Relaxed surfaces of HoTaO4 (P2/c)

Miller indices refer to the conventional cell with roughly a = 5.1 Å, b = 5.4 Å, c = 5.3 Å, beta = 96.4°. A slab's termination, or an adsorbate's site, needn't be the most stable one. Unless it was free, the lattice is the bulk crystal's, which may come from another functional.

A (010) slab (4 Ho, 16 O and 4 Ta atoms), relaxed in r2SCAN:
24
Lattice="5.0918 0 0 -0.5905 5.2495 0 0 0 25.3013" pbc="T T F"
O 1.121 2.844 7.663
O 3.085 5.03 7.663
Ho -0.148 1.312 8.611
Ta 2.103 3.937 8.763
O 3.466 2.687 9.503
O 0.74 5.187 9.503
O 3.723 0.043 10.324
O 1.073 2.582 10.324
Ta 2.398 1.312 11.007
Ho -0.443 3.937 11.362
O 1.223 0.48 12.181
O 3.573 2.145 12.181
O 0.928 3.104 13.121
O 3.278 4.77 13.121
Ho -0.148 1.312 13.939
Ta 2.103 3.937 14.294
O 3.428 2.667 14.977
O 0.778 5.207 14.977
O 3.761 0.063 15.798
O 1.036 2.562 15.798
Ta 2.398 1.312 16.539
Ho -0.443 3.937 16.69
O 1.416 0.219 17.638
O 3.38 2.406 17.638

A (11-1) slab (8 Ho, 32 O and 8 Ta atoms), relaxed in r2SCAN:
48
Lattice="6.9151 0 0 -3.3144 6.6573 0 0 0 26.9069" pbc="T T F"
O 0.636 3.994 7.574
O 2.947 1.223 7.867
O 4.46 3.623 7.985
O 5.771 0.776 8.297
Ho 0.934 1.62 8.703
Ta -0.687 4.651 8.694
O -2.108 6.028 8.693
Ta 4.324 1.907 8.819
Ho 2.718 5.128 8.778
O -0.732 3.066 9.746
O 0.642 5.592 9.656
O 2.558 3.034 9.772
O 4.246 1.473 10.779
O 0.886 1.289 10.944
O 3.019 5.589 10.975
O -1.187 5.113 11.622
Ta 2.555 2.525 11.676
Ho 0.913 6.037 11.823
Ho -0.906 2.808 11.958
Ta -2.536 6.319 12.047
O 1.183 3.719 12.106
O 3.93 3.296 12.699
O 2.461 0.857 12.767
O 5.955 0.723 12.93
O -2.641 5.859 13.977
O 0.853 5.725 14.14
O -0.615 3.286 14.208
O 2.131 2.863 14.801
Ta 5.85 0.263 14.859
Ho 4.22 3.774 14.949
Ho 2.402 0.545 15.084
Ta 0.76 4.056 15.231
O 4.501 1.468 15.285
O 0.296 0.993 15.932
O 2.429 5.293 15.963
O -0.931 5.109 16.128
O 0.756 3.547 17.135
O 4.046 3.516 17.161
O 2.673 0.99 17.251
Ho 0.596 1.454 18.129
Ta -1.01 4.674 18.088
O 5.422 0.554 18.214
Ta 4.001 1.931 18.213
Ho 2.381 4.962 18.204
O -2.457 5.806 18.609
O -1.146 2.959 18.922
O 0.367 5.359 19.04
O 2.678 2.588 19.333
